Relaxed point defects in Si3N4 (P31c)

Each is one defect in a periodic cell, named by the atoms that it adds and removes. Nearby atoms may have rearranged, and its site needn't be the most stable one. Unless it was free, the lattice is the bulk crystal's, which may come from another functional.

Si in place of one N atom (N47Si37, charge -4, atomic moments summing to 0.4 μB), loosely relaxed in r2SCAN:
84
Lattice="3.8762 -6.7138 5.6191 -7.7524 0 5.6191 -3.8762 -6.7138 -5.6191" pbc="T T T"
N -3.847 -6.739 -4.004
N -2.61 -8.806 -2.585
N -6.338 -6.636 -2.637
N -2.572 -4.613 -2.592
N -5.242 -9.033 -1.474
N -1.457 -11.152 -1.338
N -8.778 -6.45 -1.273
N -0.994 -6.368 -1.282
N -5.579 -4.369 -1.27
N -1.135 -2.635 -1.28
N -3.884 -6.643 -1.246
Si -5.496 -6.113 -1.194
Si -2.545 -5.605 -1.163
Si -3.481 -8.399 -1.022
Si -5.998 -9.675 0.029
Si -7.935 -7.306 -0.003
Si -0.328 -7.326 0.035
Si -5.232 -3.261 -0.004
Si -2.307 -2.892 -0.017
Si -1.496 -9.927 0.087
N -6.327 -6.699 0.207
N -2.661 -4.571 0.211
Si -3.711 -10.143 0.387
Si -2.627 -8.086 1.304
N -8.76 -7 1.519
N -5.007 -4.073 1.535
N -1.673 -2.306 1.474
N -1.065 -10.857 1.602
Si -10.279 -7.852 1.646
Si -5.517 -7.273 1.647
N -1.04 -6.961 1.552
N -3.901 -6.728 1.644
Si -3.548 -5.067 1.634
Si -1.612 -0.572 1.635
Si 0.356 -11.753 1.654
N -5.84 -8.969 1.711
N -7.729 -4.453 2.467
N -3.914 -11.142 2.636
N 0.006 -4.42 2.631
Si -4.103 -12.845 2.828
Si -2.284 -10.454 2.77
Si -7.969 -6.143 2.806
Si -0.249 -6.138 2.816
Si -6.152 -3.83 2.81
Si -9.083 -3.443 2.806
Si -1.378 -3.369 2.827
Si -5.302 -10.109 2.884
Si 1.606 -3.779 2.899
N -6.499 -11.363 3.03
N 1.408 -6.696 3.039
N -6.328 -6.618 3.024
N -2.624 -4.603 3.013
N -6.52 -2.137 3.027
N -2.619 -8.794 3.065
N -5.034 -9.323 4.405
Si -3.543 -8.408 4.429
N -1.051 -6.407 4.36
Si 2.287 -6.119 4.43
Si -2.594 -5.601 4.437
N -5.574 -4.395 4.357
Si -6.428 -12.329 4.468
N -3.905 -6.722 4.461
Si -5.531 -6.138 4.472
Si -7.404 -1.727 4.464
N -7.75 -8.987 5.309
N 0.001 -8.932 5.307
N -3.819 -2.263 5.337
Si -6.205 -9.612 5.644
Si -0.211 -7.231 5.617
Si -5.154 -3.282 5.637
N -6.363 -6.756 5.836
N 1.447 -6.738 5.812
N -2.838 -4.609 5.801
N -6.463 -2.128 5.83
N -6.475 -11.323 5.856
N -2.635 -8.815 5.858
N -5.58 -9.03 7.176
N -1.029 -6.989 7.156
N -5.066 -4.1 7.176
Si -2.564 -7.823 7.265
Si -5.549 -7.292 7.259
N -3.903 -6.729 7.29
Si -3.606 -5.016 7.274
N -3.85 -6.758 10.082
